Relaxed structures: Cmce Ba5Sb4(100) on P4/nmm BaHBr(001)

1 cell of Ba5Sb4(100) on 4 of BaHBr(001), with [001] along [100]; the film is strained by −0.3% and −0.8% in the plane and +0.4% along its normal. The learned potential PET-MAD placed the film on the substrate, for up to three pairs of terminations. DFT then relaxed up to 6 Å on each side of the interface, with the rest of the substrate held and the rest of the film rigid, and the same atoms of each slab alone.

The interface (54 Ba, 24 Br, 24 H and 24 Sb atoms), relaxed in r2SCAN+rVV10:
126
Lattice="9.0355 0 0 0 9.0355 0 0 0 60.48" pbc="T T F"
Br 2.258 0.002 6.74
Br 6.776 0.002 6.74
Br 2.258 4.52 6.74
Br 6.776 4.52 6.74
Ba 0 2.261 7.913
Ba 4.518 2.261 7.913
Ba 0 6.779 7.913
Ba 4.518 6.779 7.913
H 0 0 9.324
H 4.518 0 9.324
H 2.254 2.257 9.325
H 6.771 2.257 9.325
H 0 4.518 9.324
H 4.518 4.518 9.324
H 2.254 6.775 9.325
H 6.771 6.775 9.325
Ba 2.254 0.003 10.742
Ba 6.772 0.003 10.742
Ba 2.254 4.521 10.742
Ba 6.772 4.521 10.742
Br 0 2.259 11.828
Br 4.518 2.259 11.828
Br 0 6.777 11.828
Br 4.518 6.777 11.828
Br 2.259 0 14.118
Br 6.777 0 14.118
Br 2.259 4.518 14.118
Br 6.777 4.518 14.118
Ba 0 2.259 15.215
Ba 4.518 2.259 15.215
Ba 0 6.777 15.215
Ba 4.518 6.777 15.215
H 0 0 16.642
H 4.518 0 16.642
H 2.259 2.259 16.642
H 6.777 2.259 16.642
H 0 4.518 16.642
H 4.518 4.518 16.642
H 2.259 6.777 16.642
H 6.777 6.777 16.642
Ba 2.259 0 18.07
Ba 6.777 0 18.07
Ba 2.259 4.518 18.07
Ba 6.777 4.518 18.07
Br 0 2.259 19.166
Br 4.518 2.259 19.166
Br 0 6.777 19.166
Br 4.518 6.777 19.166
Br 2.259 0 21.457
Br 6.777 0 21.457
Br 2.259 4.518 21.457
Br 6.777 4.518 21.457
Ba 4.513 2.264 22.543
Ba 9.03 2.256 22.544
Ba 0.004 6.774 22.544
Ba 4.522 6.782 22.544
H 4.517 0.013 23.969
H 2.248 2.259 23.969
H 6.765 2.26 23.968
H -0.001 4.508 23.968
H 4.518 4.53 23.968
H 2.269 6.778 23.968
H 6.787 6.777 23.969
H 0 9.026 23.969
Ba 6.776 0.002 25.259
Ba 2.259 4.519 25.257
Ba 2.259 0.004 25.529
Ba 6.776 4.521 25.529
Br 8.998 2.226 26.5
Br 4.486 2.297 26.503
Br 0.038 6.745 26.501
Br 4.549 6.813 26.502
Sb 2.262 0.014 29.121
Sb 6.78 4.532 29.122
Ba 8.437 1.672 29.807
Ba 3.921 2.874 29.809
Ba 0.608 6.188 29.804
Ba 5.124 7.393 29.805
Sb 5.769 1.029 32.398
Sb 1.252 3.518 32.398
Sb 3.278 5.547 32.398
Sb 7.794 8.037 32.396
Ba 2.264 0.013 32.49
Ba 6.783 4.534 32.493
Ba 8.288 1.555 35.048
Ba 3.766 2.986 35.048
Ba 0.765 6.077 35.051
Ba 5.278 7.515 35.052
Sb 2.265 0.015 35.995
Sb 6.784 4.534 35.992
Sb 6.781 0.015 37.823
Sb 2.266 4.534 37.816
Ba 0.763 1.562 38.76
Ba 5.276 2.996 38.762
Ba 8.294 6.074 38.766
Ba 3.766 7.504 38.766
Ba 6.783 0.017 41.376
Sb 3.277 1.043 41.376
Sb 7.817 3.524 41.378
Ba 2.266 4.531 41.376
Sb 5.749 5.543 41.376
Sb 1.253 8.023 41.373
Ba 0.765 1.56 43.99
Ba 5.278 2.997 43.991
Ba 8.288 6.073 43.987
Ba 3.766 7.503 43.987
Sb 6.784 0.016 44.931
Sb 2.265 4.533 44.935
Sb 2.266 0.016 46.756
Sb 6.781 4.533 46.762
Ba 8.294 1.556 47.706
Ba 3.766 2.987 47.705
Ba 0.763 6.08 47.699
Ba 5.276 7.514 47.701
Ba 2.266 0.013 50.259
Sb 5.769 1.036 50.346
Sb 1.251 3.52 50.339
Ba 6.78 4.533 50.256
Sb 3.282 5.549 50.345
Sb 7.803 8.03 50.346
Ba 8.453 1.687 52.859
Ba 3.931 2.866 52.855
Ba 0.597 6.199 52.863
Ba 5.117 7.384 52.856
Sb 2.266 0.014 53.76
Sb 6.781 4.532 53.764

The strained slab of Cmce Ba5Sb4(100) alone (30 Ba and 24 Sb atoms), relaxed in r2SCAN+rVV10:
54
Lattice="9.0355 0 0 0 9.0355 0 0 0 38.4" pbc="T T F"
Sb 2.266 0.018 6.85
Sb 6.783 4.537 6.851
Ba 8.424 1.659 7.666
Ba 3.907 2.896 7.667
Ba 0.627 6.175 7.664
Ba 5.144 7.414 7.666
Sb 5.769 1.035 10.23
Sb 1.251 3.52 10.231
Sb 3.282 5.552 10.23
Sb 7.8 8.038 10.23
Ba 2.266 0.017 10.296
Ba 6.784 4.537 10.3
Ba 8.29 1.558 12.871
Ba 3.767 2.989 12.871
Ba 0.767 6.081 12.874
Ba 5.28 7.518 12.875
Sb 2.267 0.018 13.819
Sb 6.786 4.537 13.815
Sb 6.782 0.018 15.646
Sb 2.268 4.537 15.64
Ba 0.764 1.565 16.583
Ba 5.277 2.999 16.585
Ba 8.295 6.077 16.59
Ba 3.768 7.508 16.589
Ba 6.784 0.021 19.2
Sb 3.278 1.046 19.199
Sb 7.819 3.527 19.201
Ba 2.268 4.534 19.2
Sb 5.751 5.547 19.2
Sb 1.254 8.026 19.197
Ba 0.767 1.563 21.813
Ba 5.28 3 21.814
Ba 8.29 6.076 21.81
Ba 3.767 7.507 21.811
Sb 6.786 0.019 22.755
Sb 2.267 4.536 22.758
Sb 2.268 0.019 24.579
Sb 6.782 4.536 24.585
Ba 8.295 1.559 25.529
Ba 3.768 2.99 25.528
Ba 0.764 6.083 25.522
Ba 5.277 7.517 25.524
Ba 2.268 0.017 28.083
Ba 6.782 4.537 28.079
Sb 5.771 1.04 28.169
Sb 1.253 3.523 28.163
Sb 3.284 5.552 28.168
Sb 7.804 8.034 28.169
Ba 8.454 1.69 30.683
Ba 3.933 2.87 30.678
Ba 0.599 6.202 30.686
Ba 5.118 7.388 30.68
Sb 2.268 0.018 31.583
Sb 6.783 4.536 31.587
